Relaxed structures: HfZrCdC

Shear strain was applied to HfZrCdC between [100] and [010]. The strain is the decrease of the right angle between them, in hundredths of a radian. Indices refer to the conventional cell of the ordered crystal (Amm2). Only the atoms relaxed in the strained cells.

HfZrCdC (Amm2), relaxed in r2SCAN (VASP):
{"group": "Amm2", "cell": {"a": 4.64, "b": 3.292, "c": 18.218}, "sites": [["C", "2a", 0, 0, 0.6993], ["C", "2b", 0.5, 0, 0.3001], ["Cd", "2a", 0, 0, 0.4568], ["Cd", "2b", 0.5, 0, 0.5443], ["Hf", "2a", 0, 0, 0.117], ["Hf", "2a", 0, 0, 0.2873], ["Zr", "2b", 0.5, 0, 0.7116], ["Zr", "2b", 0.5, 0, 0.8837]]}

HfZrCdC (Amm2), relaxed in PBEsol (GPAW):
{"group": "Amm2", "cell": {"a": 4.607, "b": 3.268, "c": 17.948}, "sites": [["C", "2a", 0, 0, 0.6991], ["C", "2b", 0.5, 0, 0.3005], ["Cd", "2a", 0, 0, 0.4566], ["Cd", "2b", 0.5, 0, 0.5441], ["Hf", "2a", 0, 0, 0.1151], ["Hf", "2a", 0, 0, 0.2879], ["Zr", "2b", 0.5, 0, 0.7116], ["Zr", "2b", 0.5, 0, 0.8851]]}

HfZrCdC (Amm2), +1.12% shear strain between [100] and [010], relaxed in r2SCAN (VASP):
{"group": "C2", "cell": {"a": 3.292, "b": 18.217, "c": 4.64, "beta": 90.64}, "sites": [["C", "2a", 0, 0.6999, 0], ["C", "2b", 0, 0.3007, 0.5], ["Cd", "2a", 0, 0.4557, 0], ["Cd", "2b", 0, 0.5432, 0.5], ["Hf", "2b", 0, 0.7128, 0.5], ["Hf", "2b", 0, 0.883, 0.5], ["Zr", "2a", 0, 0.1163, 0], ["Zr", "2a", 0, 0.2884, 0]]}

HfZrCdC (Amm2), +1.12% shear strain between [100] and [010], relaxed in PBEsol (GPAW):
{"group": "C2", "cell": {"a": 3.268, "b": 17.948, "c": 4.607, "beta": 90.64}, "sites": [["C", "2a", 0, 0.3009, 0], ["C", "2b", 0, 0.6995, 0.5], ["Cd", "2a", 0, 0.5434, 0], ["Cd", "2b", 0, 0.4559, 0.5], ["Hf", "2a", 0, 0.7121, 0], ["Hf", "2a", 0, 0.8849, 0], ["Zr", "2b", 0, 0.1149, 0.5], ["Zr", "2b", 0, 0.2884, 0.5]]}

HfZrCdC (Amm2), +2.25% shear strain between [100] and [010], relaxed in r2SCAN (VASP):
{"group": "C2", "cell": {"a": 3.292, "b": 18.217, "c": 4.641, "beta": 91.29}, "sites": [["C", "2a", 0, 0.3007, 0], ["C", "2b", 0, 0.6999, 0.5], ["Cd", "2a", 0, 0.5432, 0], ["Cd", "2b", 0, 0.4558, 0.5], ["Hf", "2a", 0, 0.7127, 0], ["Hf", "2a", 0, 0.883, 0], ["Zr", "2b", 0, 0.1163, 0.5], ["Zr", "2b", 0, 0.2884, 0.5]]}

HfZrCdC (Amm2), +2.25% shear strain between [100] and [010], relaxed in PBEsol (GPAW):
{"group": "C2", "cell": {"a": 3.268, "b": 17.948, "c": 4.607, "beta": 91.29}, "sites": [["C", "2a", 0, 0.6995, 0], ["C", "2b", 0, 0.3009, 0.5], ["Cd", "2a", 0, 0.456, 0], ["Cd", "2b", 0, 0.5433, 0.5], ["Hf", "2b", 0, 0.7121, 0.5], ["Hf", "2b", 0, 0.8849, 0.5], ["Zr", "2a", 0, 0.1149, 0], ["Zr", "2a", 0, 0.2884, 0]]}

HfZrCdC (Amm2), +3.38% shear strain between [100] and [010], relaxed in r2SCAN (VASP):
{"group": "C2", "cell": {"a": 3.293, "b": 18.217, "c": 4.641, "beta": 91.94}, "sites": [["C", "2a", 0, 0.6999, 0], ["C", "2b", 0, 0.3008, 0.5], ["Cd", "2a", 0, 0.4558, 0], ["Cd", "2b", 0, 0.5431, 0.5], ["Hf", "2b", 0, 0.7127, 0.5], ["Hf", "2b", 0, 0.883, 0.5], ["Zr", "2a", 0, 0.1163, 0], ["Zr", "2a", 0, 0.2884, 0]]}

HfZrCdC (Amm2), +3.38% shear strain between [100] and [010], relaxed in PBEsol (GPAW):
{"group": "C2", "cell": {"a": 3.268, "b": 17.948, "c": 4.607, "beta": 91.94}, "sites": [["C", "2a", 0, 0.6995, 0], ["C", "2b", 0, 0.3009, 0.5], ["Cd", "2a", 0, 0.456, 0], ["Cd", "2b", 0, 0.5433, 0.5], ["Hf", "2b", 0, 0.7121, 0.5], ["Hf", "2b", 0, 0.8849, 0.5], ["Zr", "2a", 0, 0.1149, 0], ["Zr", "2a", 0, 0.2884, 0]]}
